Relaxed structures: Pnnm OsAs2(010) on P63mc ZnO(10-10)

2 cells of OsAs2(010) on 2 of ZnO(10-10), with [101] along [1-21-3]; the film is strained by +4.6% and −1.9% in the plane and −0.4% along its normal. The learned potential PET-MAD placed the film on the substrate, for up to three pairs of terminations. DFT then relaxed up to 6 Å on each side of the interface, with the rest of the substrate held and the rest of the film rigid, and the same atoms of each slab alone.

The interface (32 As, 32 O, 16 Os and 32 Zn atoms), relaxed in r2SCAN+rVV10:
112
Lattice="3.232 5.2019 0 -3.232 5.2019 0 0 0 60.48" pbc="T T F"
O -1.619 3.217 7.536
O 1.613 3.217 7.536
Zn -1.623 5.027 7.86
Zn 1.609 5.027 7.86
Zn -0.003 2.608 8.338
Zn -0.003 7.809 8.338
O -0.007 0.644 8.465
O -0.007 5.846 8.465
O -0.001 3.235 10.294
O -0.001 8.436 10.294
Zn -0.002 5.194 10.367
Zn -0.002 10.396 10.367
Zn -1.617 2.624 11.212
Zn 1.615 2.625 11.212
O -1.617 5.846 11.244
O 1.615 5.846 11.244
O -1.616 3.228 13.098
O 1.616 3.228 13.098
Zn -1.616 5.204 13.098
Zn 1.616 5.204 13.098
O 0 0.627 14.031
Zn 0 2.603 14.031
O 0 5.829 14.031
Zn 0 7.805 14.031
Zn 0 0.002 15.897
O 0 3.228 15.897
Zn 0 5.204 15.897
O 0 8.43 15.897
Zn -1.616 2.603 16.83
Zn 1.616 2.603 16.83
O -1.616 5.829 16.83
O 1.616 5.829 16.83
O -1.616 3.228 18.696
O 1.616 3.228 18.696
Zn -1.616 5.204 18.696
Zn 1.616 5.204 18.696
O 0 0.627 19.629
Zn 0 2.603 19.629
O 0 5.829 19.629
Zn 0 7.805 19.629
Zn 0 0.002 21.495
O 0 3.228 21.495
Zn 0 5.204 21.495
O 0 8.43 21.495
Zn -1.616 2.603 22.428
Zn 1.616 2.603 22.428
O -1.616 5.829 22.428
O 1.616 5.829 22.428
O 1.649 3.247 24.27
O -1.568 3.252 24.264
Zn -1.623 5.223 24.304
Zn 1.612 5.217 24.311
Zn 0.043 7.787 25.139
O -0.009 0.665 25.25
Zn 0.036 2.638 25.201
O -0.008 5.817 25.285
O 0.142 8.473 26.938
O 0.146 3.288 27.055
Zn -3.197 5.231 27.11
Zn -0.103 5.254 27.191
Zn -1.495 2.852 28.007
Zn -1.494 7.812 27.972
O 1.582 5.881 28.074
O -1.689 5.866 28.177
As 1.742 5.963 29.918
As -0.171 8.495 29.901
Os -1.021 3.01 30.606
Os -2.446 5.438 30.588
As -0.105 5.09 31.359
As 1.373 2.476 31.478
As 1.498 7.735 32.844
As -0.057 10.281 32.815
Os 0.807 5.538 33.617
Os -0.91 8.106 33.685
As 0.01 3.353 34.486
As -1.592 5.915 34.471
As 1.612 5.942 35.909
As -0.004 8.543 35.909
Os -0.854 2.902 36.734
Os -2.47 5.503 36.734
As 1.528 2.471 37.548
As -0.088 5.072 37.548
As 3.139 5.071 39
As 1.523 7.672 39
Os 0.764 5.499 39.816
Os -0.852 8.1 39.816
As -0.006 3.336 40.639
As -1.622 5.937 40.639
As 1.612 5.942 42.081
As -0.004 8.543 42.081
Os -0.854 2.902 42.906
Os -2.47 5.503 42.906
As 1.528 2.471 43.72
As -0.088 5.072 43.72
As 3.139 5.071 45.171
As 1.523 7.672 45.171
Os 0.764 5.499 45.988
Os -0.852 8.1 45.988
As -0.006 3.336 46.811
As -1.622 5.937 46.811
As 1.651 5.936 48.234
As 0.035 8.537 48.234
Os -0.86 2.905 49.065
Os -2.476 5.506 49.065
As 1.528 2.497 49.855
As -0.088 5.098 49.855
As 3.122 5.06 51.355
As 1.506 7.661 51.355
Os 0.681 5.466 52.029
Os -0.935 8.067 52.029
As 0.061 3.294 53.014
As -1.556 5.895 53.014

The strained slab of Pnnm OsAs2(010) alone (32 As and 16 Os atoms), relaxed in r2SCAN+rVV10:
48
Lattice="3.232 5.2019 0 -3.232 5.2019 0 0 0 38.4" pbc="T T F"
As 1.752 5.921 7.521
As 0.136 8.522 7.521
Os -0.859 2.903 8.538
Os -2.475 5.504 8.538
As -0.019 5.11 9.191
As -1.635 7.711 9.191
As 1.589 7.716 10.687
As -0.027 10.317 10.687
Os 0.828 5.527 11.491
Os -0.788 8.128 11.491
As 0.094 3.341 12.315
As -1.522 5.942 12.315
As 1.68 5.952 13.748
As 0.064 8.553 13.748
Os -0.786 2.912 14.574
Os -2.402 5.512 14.574
As -0.019 5.081 15.387
As -1.635 7.682 15.387
As 1.592 7.682 16.839
As -0.024 10.283 16.839
Os 0.832 5.509 17.655
Os -0.784 8.11 17.655
As 0.063 3.346 18.478
As -1.553 5.947 18.478
As 1.68 5.952 19.92
As 0.064 8.553 19.92
Os -0.786 2.912 20.745
Os -2.402 5.512 20.745
As -0.019 5.081 21.559
As -1.635 7.682 21.559
As 1.592 7.682 23.011
As -0.024 10.283 23.011
Os 0.832 5.509 23.827
Os -0.784 8.11 23.827
As 0.063 3.346 24.65
As -1.553 5.947 24.65
As 1.72 5.946 26.074
As 0.104 8.547 26.074
Os -0.791 2.915 26.904
Os -2.407 5.516 26.904
As -0.02 5.108 27.694
As -1.636 7.708 27.694
As 1.575 7.671 29.195
As -0.041 10.271 29.195
Os 0.749 5.476 29.868
Os -0.867 8.077 29.868
As 0.129 3.303 30.853
As -1.487 5.904 30.853
